Relaxed point defects in Bi4Te3S3 (R3m)

Each is one defect in a periodic cell, named by the atoms that it adds and removes. Nearby atoms may have rearranged, and its site needn't be the most stable one. Unless it was free, the lattice is the bulk crystal's, which may come from another functional.

Mg in place of one Bi atom (Bi27MgS21Te21, charge +1), loosely relaxed in r2SCAN+rVV10:
70
Lattice="-8.3935 -7.269 0 2.0984 -10.9034 0 0 -2.423 19.8775" pbc="T T T"
Bi -6.288 -18.184 0.16
Bi -4.186 -14.547 0.16
Bi -6.286 -10.907 0.155
Bi -2.095 -10.901 0.161
Bi -4.187 -7.269 0.156
Bi 0.01 -7.281 0.155
Bi -2.083 -3.639 0.157
S -6.291 -13.342 1.497
S -2.103 -13.335 1.503
S -4.19 -9.695 1.499
S -0.006 -9.681 1.512
S -6.276 -6.053 1.502
S -2.097 -6.06 1.496
S 0 -2.424 1.505
Te -6.279 -15.745 4.296
Te -4.19 -12.118 4.292
Te 0.015 -12.119 4.285
Te -6.286 -8.496 4.292
Te -2.119 -8.471 4.279
Te -4.183 -4.864 4.316
Te -0.009 -4.838 4.26
Bi -2.106 -10.905 6.013
Bi -6.307 -18.187 6.113
Bi -4.257 -14.545 6.069
Bi -6.348 -10.9 6.056
Bi -0.032 -7.252 6.06
Bi -4.222 -7.237 6.05
Bi -2.06 -3.626 6.1
S -4.343 -16.882 7.916
S -6.321 -13.438 7.882
S 0.14 -9.622 7.868
S -2.137 -6.036 7.885
S -0.017 -2.382 7.853
S -1.968 -13.21 7.983
S -4.278 -9.878 7.978
Mg -6.42 -15.661 9.13
Bi -0.095 -12.114 9.514
Bi -4.314 -12.004 9.551
Bi -2.008 -8.478 9.61
Bi -4.246 -4.916 9.639
Bi -6.299 -8.378 9.664
Bi -0.049 -4.861 9.662
Te 0.058 -7.32 11.291
Te -4.555 -15.127 11.425
Te -2.142 -10.929 11.423
Te -4.104 -7.305 11.426
Te -2.161 -3.574 11.441
Te -5.967 -17.585 11.466
Te -6.359 -10.865 11.471
Te -2.087 -13.36 14.688
Te -6.261 -13.35 14.686
Te -4.17 -9.703 14.699
Te 0.036 -9.704 14.682
Te -2.066 -6.066 14.684
Te 0.043 -2.411 14.684
Te -4.123 -16.989 14.761
Bi -6.28 -15.764 16.514
Bi -2.061 -15.757 16.534
Bi -4.184 -12.135 16.505
Bi 0.01 -12.12 16.5
Bi -6.28 -8.503 16.535
Bi -2.084 -8.487 16.498
Bi 0.014 -4.854 16.497
S -6.297 -18.187 18.286
S -4.188 -14.534 18.291
S 0.043 -14.527 18.309
S -6.295 -10.932 18.308
S -2.085 -10.913 18.282
S -4.169 -7.28 18.295
S 0.014 -7.256 18.283

Mg in place of one Bi atom (Bi27MgS21Te21, charge -1), relaxed in r2SCAN+rVV10:
70
Lattice="-8.3935 -7.269 0 2.0984 -10.9034 0 0 -2.423 19.8775" pbc="T T T"
Bi -4.222 -14.618 0.132
Bi -2.013 -10.902 0.142
Bi -6.324 -10.849 0.143
Bi -4.253 -7.251 0.14
Bi -2.041 -3.593 0.147
Mg -0.011 -0.028 0.126
Bi 0.023 -7.34 0.151
S 0.098 -9.747 1.38
S -6.403 -6.117 1.353
S 0.007 -2.323 1.378
S -6.304 -13.347 1.46
S -2.068 -13.328 1.461
S -4.2 -9.666 1.462
S -2.106 -6.055 1.45
Te -6.286 -15.764 4.307
Te -4.184 -12.12 4.311
Te 0.018 -12.117 4.307
Te -6.288 -8.478 4.305
Te -2.087 -8.49 4.31
Te -4.198 -4.855 4.306
Te 0.007 -4.842 4.309
Bi -6.305 -18.172 6.106
Bi -4.21 -14.539 6.1
Bi -6.307 -10.895 6.099
Bi -2.104 -10.904 6.101
Bi -4.209 -7.268 6.103
Bi -0.008 -7.266 6.099
Bi -2.115 -3.631 6.099
S -4.203 -16.958 7.892
S -6.301 -13.32 7.891
S -2.106 -13.324 7.891
S -4.202 -9.689 7.89
S -0.01 -9.693 7.891
S -2.108 -6.054 7.893
S -0.008 -2.422 7.891
Bi -6.301 -15.744 9.624
Bi -4.2 -12.111 9.625
Bi -0.007 -12.112 9.629
Bi -6.3 -8.477 9.626
Bi -2.105 -8.477 9.627
Bi -4.202 -4.84 9.625
Bi -0.005 -4.841 9.626
Te -0.025 -7.259 11.45
Te -6.316 -18.161 11.452
Te -4.222 -14.531 11.452
Te -6.315 -10.895 11.45
Te -2.121 -10.897 11.458
Te -4.222 -7.256 11.451
Te -2.123 -3.626 11.457
Te -4.15 -16.963 14.702
Te -6.267 -13.344 14.708
Te -2.078 -13.324 14.702
Te -4.176 -9.692 14.688
Te 0.038 -9.7 14.684
Te -2.072 -6.058 14.687
Te 0.028 -2.425 14.667
Bi -6.281 -15.76 16.531
Bi -2.094 -15.749 16.523
Bi -4.199 -12.124 16.524
Bi 0.019 -12.116 16.518
Bi -6.295 -8.494 16.514
Bi -2.085 -8.485 16.493
Bi 0.009 -4.837 16.516
S -4.184 -14.535 18.227
S -2.076 -10.913 18.24
S -4.203 -7.267 18.236
S 0.024 -7.253 18.237
S -6.279 -18.24 18.297
S 0.12 -14.455 18.331
S -6.38 -10.867 18.309

Mg in place of one Bi atom (Bi27MgS21Te21, atomic moments summing to 0.6 μB), relaxed in r2SCAN+rVV10:
70
Lattice="-8.3935 -7.269 0 2.0984 -10.9034 0 0 -2.423 19.8775" pbc="T T T"
Bi -4.208 -14.527 0.08
Bi -6.301 -10.892 0.08
Bi -2.102 -10.901 0.081
Bi 2.084 -10.897 0.088
Bi -4.217 -7.263 0.081
Bi -0.015 -7.252 0.085
Bi -2.109 -3.629 0.083
S -6.309 -13.306 1.431
S -2.11 -13.317 1.43
S -4.223 -9.683 1.428
S -0.02 -9.691 1.433
S -6.315 -6.052 1.432
S -2.115 -6.049 1.431
S -0.012 -2.415 1.431
Te -6.27 -15.775 4.362
Te -4.163 -12.121 4.398
Te 0.017 -12.134 4.379
Te -6.268 -8.508 4.408
Te -2.098 -8.496 4.393
Te -4.168 -4.874 4.386
Te 0.036 -4.863 4.381
Bi -6.305 -18.165 6.205
Bi -4.197 -14.576 6.202
Bi -6.282 -10.9 6.203
Bi -2.113 -10.934 6.185
Bi -4.183 -7.295 6.208
Bi 0.029 -7.291 6.201
Bi -2.083 -3.656 6.176
S -4.189 -9.695 7.926
S -2.058 -6.084 7.947
S -4.335 -16.904 8.013
S -6.291 -13.504 8.009
S -2.109 -13.355 7.951
S 0.165 -9.607 8.031
S 0.017 -2.414 7.96
Mg -6.289 -15.752 9.437
Bi -2.138 -15.726 9.716
Bi -4.19 -12.168 9.706
Bi 0.063 -12.084 9.723
Bi -6.319 -8.459 9.737
Bi -2.051 -8.47 9.718
Bi 0.027 -4.909 9.733
Te -6.299 -18.068 11.412
Te -4.326 -14.604 11.365
Te 0.111 -7.356 11.398
Te -6.295 -10.913 11.512
Te -2.103 -10.914 11.507
Te -4.191 -7.264 11.511
Te -2.114 -3.644 11.493
Te -4.195 -16.953 14.59
Te -6.285 -13.327 14.594
Te -2.096 -13.328 14.589
Te -4.191 -9.688 14.601
Te 0.011 -9.687 14.599
Te -2.079 -6.058 14.583
Te 0.005 -2.411 14.594
Bi -2.104 -15.751 16.4
Bi -6.305 -15.748 16.416
Bi -4.207 -12.111 16.407
Bi -0.021 -12.111 16.412
Bi -6.311 -8.471 16.41
Bi -2.104 -8.472 16.411
Bi -0.009 -4.835 16.394
S -6.3 -18.157 18.196
S -4.202 -14.535 18.192
S -0.02 -14.528 18.199
S -6.3 -10.887 18.194
S -2.105 -10.885 18.195
S -4.208 -7.253 18.199
S -0.015 -7.274 18.195

Mg in place of one Bi atom (Bi27MgS21Te21, charge +1), relaxed in HSE06:
70
Lattice="-8.3935 -7.269 0 2.0984 -10.9034 0 0 -2.423 19.8775" pbc="T T T"
Bi -6.368 -10.801 0.041
Bi -2.016 -3.647 0.025
Bi -4.144 -14.169 0.057
Bi -2.144 -10.819 0.08
Bi 0.032 -7.327 0.106
Mg 1.501 -11.143 0.282
S -4.922 -16.892 0.551
S -1.999 -6.139 1.332
S -0.05 -2.418 1.348
S -6.328 -13.245 1.357
S -2.11 -13.154 1.406
S -4.22 -9.662 1.363
S -0.179 -9.671 1.42
Te -6.263 -15.756 4.437
Te -4.165 -12.117 4.442
Te 0.029 -12.115 4.449
Te -6.263 -8.477 4.441
Te -4.171 -4.858 4.436
Te 0.031 -4.855 4.442
Te -2.076 -8.481 4.453
Bi -6.276 -18.167 6.216
Bi -4.184 -14.536 6.208
Bi -6.281 -10.912 6.214
Bi -2.086 -10.901 6.217
Bi -4.181 -7.271 6.219
Bi 0.009 -7.266 6.218
Bi -2.073 -3.631 6.211
S -4.185 -16.963 7.993
S -6.27 -13.319 7.976
S -2.082 -13.332 7.984
S -4.186 -9.693 7.991
S 0.023 -9.689 7.99
S -2.073 -6.063 7.98
S 0.012 -2.433 7.97
Bi -6.271 -15.753 9.701
Bi -4.173 -12.115 9.695
Bi 0.025 -12.116 9.689
Bi -6.269 -8.473 9.697
Bi -2.073 -8.48 9.695
Bi -4.168 -4.837 9.693
Bi 0.025 -4.848 9.688
Te -6.293 -18.166 11.486
Te -4.18 -14.531 11.49
Te -6.292 -10.904 11.49
Te -2.086 -10.903 11.478
Te -4.192 -7.266 11.484
Te 0.004 -7.263 11.486
Te -2.081 -3.632 11.476
Te -6.299 -13.372 14.634
Te -2.005 -13.339 14.621
Te -4.162 -9.696 14.57
Te -0.004 -9.715 14.594
Te -2.054 -6.016 14.623
Te 0.086 -2.424 14.634
Te -4.154 -16.981 14.664
Bi -6.299 -15.729 16.33
Bi 0.04 -12.183 16.302
Bi -2.08 -15.774 16.406
Bi -4.226 -12.066 16.403
Bi -2.103 -8.431 16.371
Bi -6.193 -8.534 16.468
Bi -0.003 -4.826 16.48
S -6.142 -10.963 18.081
S -4.243 -14.533 18.154
S -2.222 -10.803 18.203
S -4.169 -7.272 18.157
S -0.046 -7.192 18.181
S 0.101 -14.546 18.265
S -5.947 -18.666 18.734
Bi -4.068 -9.754 19.811

Mg in place of one Bi atom (Bi27MgS21Te21, charge -1), relaxed in HSE06:
70
Lattice="-8.3935 -7.269 0 2.0984 -10.9034 0 0 -2.423 19.8775" pbc="T T T"
Bi -4.224 -14.614 0.1
Bi -2.009 -10.902 0.108
Bi -6.323 -10.848 0.112
Bi -4.251 -7.252 0.108
Bi 0.019 -7.337 0.116
Bi -2.038 -3.593 0.118
Mg -0.014 -0.03 0.093
S 0.085 -9.735 1.326
S -6.392 -6.111 1.29
S 0.007 -2.336 1.328
S -6.311 -13.353 1.405
S -2.056 -13.325 1.405
S -4.206 -9.661 1.408
S -2.11 -6.054 1.398
Te -6.289 -15.754 4.367
Te -4.194 -12.119 4.364
Te 0.007 -12.119 4.368
Te -6.292 -8.482 4.368
Te -2.09 -8.478 4.365
Te -4.194 -4.851 4.366
Te 0.005 -4.851 4.368
Bi -6.307 -18.172 6.141
Bi -4.208 -14.538 6.138
Bi -6.307 -10.901 6.137
Bi -2.108 -10.902 6.137
Bi -4.207 -7.27 6.141
Bi -0.009 -7.268 6.137
Bi -2.111 -3.635 6.136
S -4.2 -16.959 7.913
S -6.301 -13.324 7.912
S -2.102 -13.326 7.912
S -4.201 -9.691 7.912
S -0.007 -9.692 7.911
S -2.104 -6.056 7.913
S -0.007 -2.425 7.91
Bi -6.296 -15.744 9.632
Bi -4.199 -12.112 9.629
Bi -0.002 -12.111 9.633
Bi -6.296 -8.477 9.63
Bi -2.099 -8.475 9.631
Bi -4.196 -4.843 9.631
Bi -0.001 -4.843 9.63
Te -6.313 -18.164 11.424
Te -4.215 -14.528 11.422
Te -6.312 -10.897 11.421
Te -2.118 -10.896 11.42
Te -4.214 -7.265 11.423
Te -0.016 -7.261 11.425
Te -2.115 -3.628 11.424
Te -4.156 -16.962 14.735
Te -6.274 -13.336 14.73
Te -2.082 -13.32 14.732
Te -4.177 -9.7 14.713
Te 0.031 -9.696 14.712
Te -2.076 -6.059 14.717
Te 0.019 -2.424 14.69
Bi -2.104 -15.753 16.515
Bi -6.283 -15.748 16.523
Bi -4.191 -12.131 16.516
Bi 0.021 -12.121 16.513
Bi -6.296 -8.5 16.508
Bi -2.087 -8.488 16.489
Bi 0.006 -4.831 16.512
S -4.186 -14.531 18.197
S -2.069 -10.919 18.21
S -4.214 -7.268 18.214
S 0.028 -7.241 18.21
S -6.274 -18.232 18.278
S 0.11 -14.456 18.308
S -6.374 -10.869 18.288

Mg in place of one Bi atom (Bi27MgS21Te21, atomic moments summing to 0.6 μB), relaxed in HSE06:
70
Lattice="-8.3935 -7.269 0 2.0984 -10.9034 0 0 -2.423 19.8775" pbc="T T T"
Bi -4.222 -14.617 0.108
Bi -6.323 -10.853 0.121
Bi -2.01 -10.903 0.116
Bi -4.253 -7.252 0.119
Bi 0.021 -7.338 0.125
Bi -2.039 -3.592 0.125
Mg -0.01 -0.031 0.11
S 0.087 -9.738 1.345
S -6.388 -6.113 1.314
S 0.009 -2.342 1.346
S -6.307 -13.356 1.425
S -2.059 -13.327 1.427
S -4.201 -9.667 1.428
S -2.106 -6.055 1.417
Te -6.285 -15.762 4.342
Te -4.189 -12.122 4.342
Te 0.018 -12.12 4.343
Te -6.293 -8.484 4.345
Te -2.087 -8.481 4.338
Te -4.189 -4.852 4.342
Te 0.005 -4.85 4.349
Bi -6.303 -18.177 6.125
Bi -4.205 -14.544 6.117
Bi -6.303 -10.905 6.121
Bi -2.101 -10.907 6.116
Bi -4.206 -7.274 6.12
Bi -0.005 -7.274 6.122
Bi -2.11 -3.637 6.124
S -4.202 -16.956 7.906
S -6.302 -13.324 7.905
S -2.107 -13.324 7.906
S -4.201 -9.688 7.906
S -0.008 -9.699 7.907
S -2.106 -6.057 7.906
S -0.005 -2.425 7.906
Bi -6.302 -15.74 9.634
Bi -4.203 -12.105 9.631
Bi -0.008 -12.108 9.637
Bi -6.301 -8.469 9.635
Bi -2.104 -8.472 9.636
Bi -4.202 -4.836 9.634
Bi -0.007 -4.836 9.637
Te -6.319 -18.162 11.428
Te -4.22 -14.526 11.427
Te -6.313 -10.894 11.424
Te -2.122 -10.898 11.425
Te -4.215 -7.261 11.429
Te -0.018 -7.261 11.43
Te -2.121 -3.628 11.434
Te -4.155 -16.96 14.725
Te -6.27 -13.333 14.729
Te -2.084 -13.32 14.73
Te -4.18 -9.693 14.712
Te 0.033 -9.697 14.708
Te -2.076 -6.055 14.711
Te 0.021 -2.418 14.691
Bi -6.284 -15.751 16.524
Bi -2.103 -15.752 16.516
Bi -4.198 -12.126 16.521
Bi 0.018 -12.119 16.518
Bi -6.299 -8.494 16.512
Bi -2.087 -8.486 16.487
Bi 0.006 -4.831 16.512
S -4.184 -14.533 18.208
S -2.069 -10.916 18.221
S -4.209 -7.269 18.222
S 0.025 -7.243 18.219
S -6.274 -18.227 18.282
S 0.11 -14.456 18.315
S -6.371 -10.872 18.295
